Relaxed point defects in SnGe7 (P-43m)

Each is one defect in a periodic cell, named by the atoms that it adds and removes. Nearby atoms may have rearranged, and its site needn't be the most stable one. Unless it was free, the lattice is the bulk crystal's, which may come from another functional.

One interstitial Sn atom (Ge42Sn7, charge -3, atomic moments summing to 0.5 μB), loosely relaxed in r2SCAN+rVV10:
49
Lattice="-5.7724 -5.7724 5.7724 -5.7724 5.7724 5.7724 -5.7724 0 -11.5449" pbc="T T T"
Ge -8.572 0.034 -8.687
Ge -8.055 2.145 -7.371
Sn -6.028 0.181 -6.052
Ge -8.717 -2.868 -5.753
Ge -7.766 2.207 -4.904
Ge -12.952 -1.365 -4.352
Ge -4.346 1.335 -4.351
Ge -10.227 -4.236 -4.267
Ge -7.284 -1.411 -4.334
Ge -10.025 1.41 -4.244
Ge -2.862 -0.008 -2.957
Ge -11.528 2.921 -2.989
Ge -5.826 -2.852 -2.943
Ge -5.843 2.681 -2.899
Ge -11.748 -2.865 -2.801
Ge -8.825 -0.178 -2.795
Ge -4.273 -1.494 -1.596
Ge -13.073 1.587 -1.577
Ge -7.397 1.375 -1.473
Ge -10.161 4.286 -1.472
Ge -7.342 -4.095 -1.4
Ge -10.175 -1.63 -1.366
Sn -5.785 -0.058 -0.084
Sn -11.629 0.038 -0.043
Ge -8.698 2.916 -0.038
Ge -8.719 -2.834 0.187
Sn -14.281 -1.083 0.515
Ge -7.266 4.333 1.344
Ge -4.243 1.403 1.358
Ge -10.084 1.523 1.461
Ge -7.279 -1.404 1.551
Ge -12.206 -0.732 2.524
Ge -5.801 2.861 2.621
Ge -5.771 -2.864 2.832
Ge -8.72 0.03 2.934
Ge -14.57 0.14 3.032
Ge -7.221 -4.303 4.231
Ge -4.241 -1.483 4.196
Ge -7.245 1.571 4.169
Ge -10 -1.653 4.28
Sn -11.518 0.026 5.617
Sn -5.717 0.074 5.633
Ge -8.63 2.953 5.676
Ge -8.538 -2.891 5.79
Ge -10.07 1.585 7.109
Ge -7.205 4.342 7.151
Ge -8.669 0.119 8.478
Ge -9.904 -1.653 9.669
Sn -11.402 -0.116 11.326

One interstitial Ge atom (Ge43Sn6, charge -2), loosely relaxed in r2SCAN+rVV10:
49
Lattice="-5.7724 -5.7724 5.7724 -5.7724 5.7724 5.7724 -5.7724 0 -11.5449" pbc="T T T"
Ge -7.335 -1.479 -9.951
Ge -7.791 1.412 -7.226
Ge -10.217 -1.694 -7.082
Sn -5.585 0.399 -6.19
Ge -8.439 -2.804 -5.79
Ge -8.88 2.977 -5.753
Sn -11.623 -0.048 -5.649
Sn -11.748 -5.364 -5.349
Ge -6.954 -1.293 -4.48
Ge -9.523 -4.375 -4.327
Ge -10.071 1.487 -4.243
Ge -12.596 -3.428 -3.436
Ge -8.452 0.086 -3.024
Ge -2.886 -0.08 -2.884
Ge -11.547 2.859 -2.888
Ge -10.476 -3.432 -2.337
Ge -9.99 4.29 -1.59
Ge -7.252 -4.276 -1.529
Ge -4.304 -1.537 -1.483
Ge -9.698 -1.343 -1.504
Ge -13.016 1.484 -1.529
Ge -7.198 1.553 -1.544
Sn -11.465 -0.051 -0.122
Sn -5.765 0.035 -0.009
Ge -8.662 2.892 -0.04
Ge -8.472 -2.779 0.061
Ge -12.869 -1.694 1.318
Ge -9.909 -4.285 1.443
Ge -10.054 1.483 1.447
Ge -4.295 1.492 1.53
Ge -7.24 4.239 1.486
Ge -7.171 -1.418 1.594
Ge -11.437 -2.95 2.796
Ge -14.12 -0.23 2.79
Ge -11.543 2.902 2.826
Ge -8.66 0.05 2.886
Ge -5.777 2.898 2.946
Ge -5.877 -2.946 2.982
Ge -3.198 -0.223 2.99
Ge -10.146 -1.418 4.182
Ge -7.413 -4.275 4.33
Ge -7.265 1.482 4.325
Ge -4.605 4.48 4.486
Ge -8.848 -2.777 5.719
Sn -11.555 0.039 5.781
Ge -8.656 2.89 5.818
Ge -7.613 -1.343 7.279
Ge -10.116 1.55 7.32
Ge -8.871 0.076 8.803

One interstitial Ge atom (Ge43Sn6, charge -4), loosely relaxed in r2SCAN+rVV10:
49
Lattice="-5.7724 -5.7724 5.7724 -5.7724 5.7724 5.7724 -5.7724 0 -11.5449" pbc="T T T"
Ge -8.54 0.079 -8.744
Ge -7.086 1.493 -7.31
Ge -8.836 -3.087 -6.259
Sn -11.376 0.006 -5.797
Ge -8.591 2.823 -5.798
Sn -5.836 -0.122 -5.664
Ge -8.226 -0.882 -4.954
Ge -12.975 4.27 -4.333
Ge -9.739 -4.271 -4.228
Ge -9.96 1.497 -4.186
Ge -4.351 1.378 -4.132
Ge -11.427 -2.899 -2.997
Ge -11.536 2.867 -2.888
Ge -2.838 -0.069 -2.798
Ge -5.793 2.845 -2.794
Ge -8.541 -0.051 -2.639
Ge -6.654 -2.043 -2.358
Ge -12.967 1.288 -1.662
Ge -4.275 -1.629 -1.525
Ge -15.744 -1.513 -1.507
Ge -7.292 -4.305 -1.386
Ge -10.088 -1.561 -1.426
Ge -7.254 1.539 -1.274
Ge -10.093 4.124 -1.339
Sn -5.682 -0.07 0.047
Ge -8.8 -3.047 0.092
Sn -17.149 0.017 0.072
Sn -11.492 -0.002 0.094
Ge -8.749 2.769 0.213
Ge -7.29 -1.607 1.434
Ge -12.828 2.51 1.385
Ge -13.022 -1.548 1.534
Ge -4.232 1.524 1.468
Ge -7.259 4.239 1.527
Ge -10.25 1.582 1.805
Ge -5.749 -2.97 2.726
Ge -8.611 -0.046 2.785
Ge -5.737 2.864 2.912
Ge -14.432 -0.163 3.047
Ge -4.309 -1.435 4
Ge -9.98 -1.503 4.238
Ge -7.129 -4.354 4.255
Ge -7.212 1.398 4.261
Ge -8.6 -2.959 5.665
Ge -8.611 2.815 5.745
Sn -11.536 -0.099 5.751
Ge -7.146 -1.59 7.096
Ge -9.981 1.358 7.193
Ge -8.568 -0.174 8.491

One interstitial Ge atom (Ge43Sn6, charge +1, atomic moments summing to 0.6 μB), loosely relaxed in r2SCAN+rVV10:
49
Lattice="-5.7724 -5.7724 5.7724 -5.7724 5.7724 5.7724 -5.7724 0 -11.5449" pbc="T T T"
Ge -7.252 1.469 -7.292
Ge -8.655 -2.858 -5.773
Sn -11.527 0.006 -5.778
Sn -5.769 -0.009 -5.781
Ge -8.645 2.849 -5.783
Ge -7.253 -1.476 -4.263
Ge -10.046 1.494 -4.276
Ge -10.104 -4.248 -4.182
Ge -5.759 -2.855 -2.866
Ge -8.656 0.008 -2.89
Ge -2.871 0.006 -2.903
Ge -11.485 2.956 -2.914
Ge -11.604 -2.792 -2.838
Ge -5.704 2.811 -2.832
Ge -12.996 1.505 -1.577
Ge -10.03 -1.481 -1.481
Ge -4.261 -1.468 -1.504
Ge -7.262 1.473 -1.476
Ge -10.031 4.284 -1.477
Ge -7.224 -4.228 -1.448
Ge -8.639 -2.87 0.019
Ge -14.512 -0.072 0
Sn -11.491 0.024 0.012
Sn -5.777 -0.026 -0.001
Sn -0.083 0.006 -0.014
Ge -8.655 2.87 0.001
Ge -10.031 -4.298 1.475
Ge -7.272 -1.479 1.513
Ge -10.049 1.528 1.53
Ge -4.269 1.46 1.466
Ge -7.27 4.278 1.468
Ge -12.974 -1.522 1.578
Ge -5.858 2.783 2.801
Ge -5.762 -2.867 2.867
Ge -8.678 0 2.894
Ge -2.875 -0.011 2.872
Ge -14.393 0.014 2.98
Ge -7.262 -4.242 4.231
Ge -4.367 4.206 4.158
Ge -10.047 -1.504 4.294
Ge -4.275 -1.482 4.264
Ge -7.293 1.465 4.289
Ge -8.665 2.892 5.746
Ge -8.654 -2.906 5.763
Sn -11.54 0.003 5.767
Ge -7.267 -1.485 7.226
Ge -10.075 1.526 7.224
Ge -7.283 4.26 7.261
Ge -8.675 0 8.582

One interstitial Ge atom (Ge43Sn6, charge -1, atomic moments summing to 0.6 μB), loosely relaxed in r2SCAN+rVV10:
49
Lattice="-5.7724 -5.7724 5.7724 -5.7724 5.7724 5.7724 -5.7724 0 -11.5449" pbc="T T T"
Ge -7.326 -1.485 -9.969
Ge -7.725 1.38 -7.257
Ge -10.214 -1.675 -7.101
Sn -5.645 0.282 -6.072
Ge -8.499 -2.825 -5.77
Ge -8.822 2.951 -5.766
Sn -11.614 -0.025 -5.678
Sn -11.681 -5.489 -5.471
Ge -7.032 -1.343 -4.434
Ge -9.587 -4.411 -4.291
Ge -10.064 1.485 -4.252
Ge -12.567 -3.399 -3.49
Ge -8.464 0.093 -2.999
Ge -5.759 -2.858 -2.934
Ge -2.885 -0.062 -2.885
Ge -11.546 2.87 -2.887
Ge -10.52 -3.393 -2.3
Ge -9.995 4.284 -1.571
Ge -7.251 -4.26 -1.529
Ge -4.299 -1.511 -1.479
Ge -9.71 -1.32 -1.46
Ge -13.027 1.486 -1.518
Ge -7.193 1.561 -1.528
Sn -11.481 -0.029 -0.094
Sn -5.767 0.038 0.001
Ge -8.657 2.899 -0.031
Ge -8.484 -2.784 0.074
Ge -12.874 -1.676 1.339
Ge -9.923 -4.277 1.449
Ge -10.054 1.498 1.456
Ge -4.292 1.502 1.532
Ge -7.242 4.265 1.479
Ge -7.177 -1.414 1.595
Ge -11.442 -2.938 2.805
Ge -14.138 -0.225 2.82
Ge -8.661 0.055 2.886
Ge -5.786 2.91 2.931
Ge -5.873 -2.934 2.973
Ge -3.174 -0.22 2.966
Ge -10.139 -1.415 4.182
Ge -7.396 -4.27 4.325
Ge -7.267 1.5 4.314
Ge -4.521 4.427 4.437
Ge -8.837 -2.785 5.707
Sn -11.551 0.044 5.77
Ge -8.661 2.898 5.808
Ge -7.606 -1.317 7.239
Ge -10.122 1.56 7.305
Ge -8.859 0.09 8.777

One interstitial Ge atom (Ge43Sn6, charge -3, atomic moments summing to 0.5 μB), loosely relaxed in r2SCAN+rVV10:
49
Lattice="-5.7724 -5.7724 5.7724 -5.7724 5.7724 5.7724 -5.7724 0 -11.5449" pbc="T T T"
Ge -8.653 -0.008 -8.644
Ge -7.205 1.502 -7.299
Ge -8.631 -2.966 -5.816
Sn -11.456 0.074 -5.768
Ge -8.701 2.881 -5.839
Sn -5.861 -0.082 -5.697
Ge -8.409 -0.529 -4.797
Ge -10.009 -4.35 -4.312
Ge -9.947 1.523 -4.18
Ge -4.369 1.353 -4.141
Ge -11.501 -2.932 -2.956
Ge -5.833 2.833 -2.863
Ge -11.572 2.897 -2.928
Ge -2.899 -0.117 -2.841
Ge -6.332 -2.397 -2.439
Ge -8.082 -0.629 -2.421
Ge -13.006 1.376 -1.576
Ge -10.071 4.266 -1.489
Ge -7.341 -4.356 -1.399
Ge -10.046 -1.665 -1.429
Ge -4.293 -1.529 -1.383
Ge -7.265 1.457 -1.402
Sn -11.429 -0.024 -0.024
Ge -8.739 2.77 0.017
Ge -8.782 -3.092 0.13
Sn -5.735 0.011 0.122
Ge -12.038 3.103 0.945
Ge -13.009 -1.522 1.412
Ge -7.251 -1.645 1.465
Ge -1.534 -1.506 1.475
Ge -7.303 4.21 1.451
Ge -10.085 1.463 1.65
Ge -4.266 1.511 1.574
Ge -5.746 -2.987 2.837
Ge -8.605 -0.133 2.83
Ge -14.405 -0.068 2.867
Ge -5.803 2.891 2.897
Ge -4.312 -1.541 4.24
Ge -7.264 1.402 4.235
Ge -7.26 -4.353 4.253
Ge -10.04 -1.563 4.251
Ge -8.652 -2.956 5.745
Sn -11.537 -0.08 5.754
Ge -8.648 2.795 5.756
Sn -5.758 5.718 5.759
Ge -7.19 -1.541 7.147
Ge -10.02 1.391 7.231
Ge -8.593 -0.096 8.547
Ge -10.024 -1.475 9.983

One interstitial Ge atom (Ge85Sn12, charge +2), relaxed in r2SCAN+rVV10:
97
Lattice="5.7724 11.5449 5.7724 5.7724 5.7724 -11.5449 -5.7724 11.5449 -5.7724" pbc="T T T"
Ge 1.399 18.889 -15.758
Ge 2.887 11.538 -14.418
Ge -0.002 14.434 -14.419
Ge 2.898 17.315 -14.368
Ge 4.277 13.03 -13.025
Ge 1.483 15.816 -13.017
Ge 4.296 18.851 -13.018
Ge 4.249 24.571 -13.024
Ge 2.869 8.674 -11.54
Sn -0.007 11.564 -11.546
Ge 2.912 14.428 -11.537
Sn 0.017 17.343 -11.546
Sn 5.771 17.318 -11.54
Ge 2.882 20.215 -11.529
Ge 4.254 10.089 -10.069
Ge 1.515 13.034 -10.075
Ge -1.488 15.859 -10.086
Ge 7.254 18.824 -10.057
Ge 4.281 21.616 -10.052
Ge 7.264 13.049 -10.049
Ge 4.285 15.839 -10.049
Ge 1.498 18.825 -10.043
Ge 7.244 24.578 -10.028
Ge 0.008 8.661 -8.669
Ge 8.642 11.536 -8.652
Ge 2.897 11.561 -8.652
Ge 5.78 14.438 -8.656
Ge 0.085 14.509 -8.733
Ge 2.909 17.331 -8.655
Ge 8.645 17.315 -8.662
Ge 0.009 20.212 -8.655
Ge 5.777 20.215 -8.659
Ge 2.889 23.091 -8.656
Ge 5.689 8.734 -8.581
Ge 1.521 10.038 -7.29
Ge -1.4 13.121 -7.329
Ge 4.287 13.058 -7.265
Ge 7.257 15.845 -7.263
Ge 1.52 15.861 -7.261
Ge 4.29 18.836 -7.268
Ge 1.491 21.618 -7.266
Ge 7.248 21.621 -7.263
Ge 4.269 24.599 -7.267
Ge 4.254 7.258 -7.247
Ge 7.259 10.081 -7.24
Ge 2.892 2.901 -5.776
Sn -0.009 5.783 -5.761
Ge 2.893 8.656 -5.751
Ge -2.888 11.534 -5.764
Sn 0.113 11.557 -5.763
Sn 5.768 11.566 -5.757
Ge 2.903 14.442 -5.771
Ge 8.639 14.429 -5.77
Ge -2.89 14.489 -5.772
Sn -0.005 17.318 -5.787
Sn 5.772 17.331 -5.774
Sn 11.431 17.334 -5.775
Ge 2.881 20.204 -5.78
Ge 1.513 7.251 -4.286
Ge 4.288 10.066 -4.282
Ge 7.259 13.052 -4.267
Ge 4.294 15.842 -4.287
Ge 10.018 15.812 -4.255
Ge -1.48 15.854 -4.265
Ge 1.504 18.795 -4.3
Ge 7.265 18.817 -4.286
Ge 4.291 21.594 -4.302
Ge -1.388 9.985 -4.213
Ge 1.531 13.082 -4.242
Ge -0.077 20.122 -2.959
Ge -0.006 2.908 -2.9
Ge 2.915 5.768 -2.884
Ge 2.912 11.538 -2.87
Ge 0.009 14.448 -2.873
Ge 5.774 14.44 -2.877
Ge 2.891 17.303 -2.888
Ge 8.639 17.315 -2.872
Ge 2.887 23.094 -2.937
Ge 0.083 8.583 -2.809
Ge 1.388 21.542 -1.562
Ge 1.478 4.311 -1.52
Ge 4.284 7.287 -1.496
Ge 1.512 10.08 -1.472
Ge 4.285 13.059 -1.484
Ge 1.498 15.843 -1.482
Ge 7.246 15.846 -1.481
Ge 4.296 18.811 -1.523
Sn 0.014 5.772 0.012
Ge 2.889 8.651 0.009
Sn 5.779 11.552 0.001
Ge 2.883 14.428 0.008
Sn 0 17.322 0.001
Ge 2.887 20.142 0.004
Ge 4.263 10.083 1.473
Ge 7.249 13.077 1.476
Ge 4.264 15.848 1.483
Ge 4.244 13.093 4.241
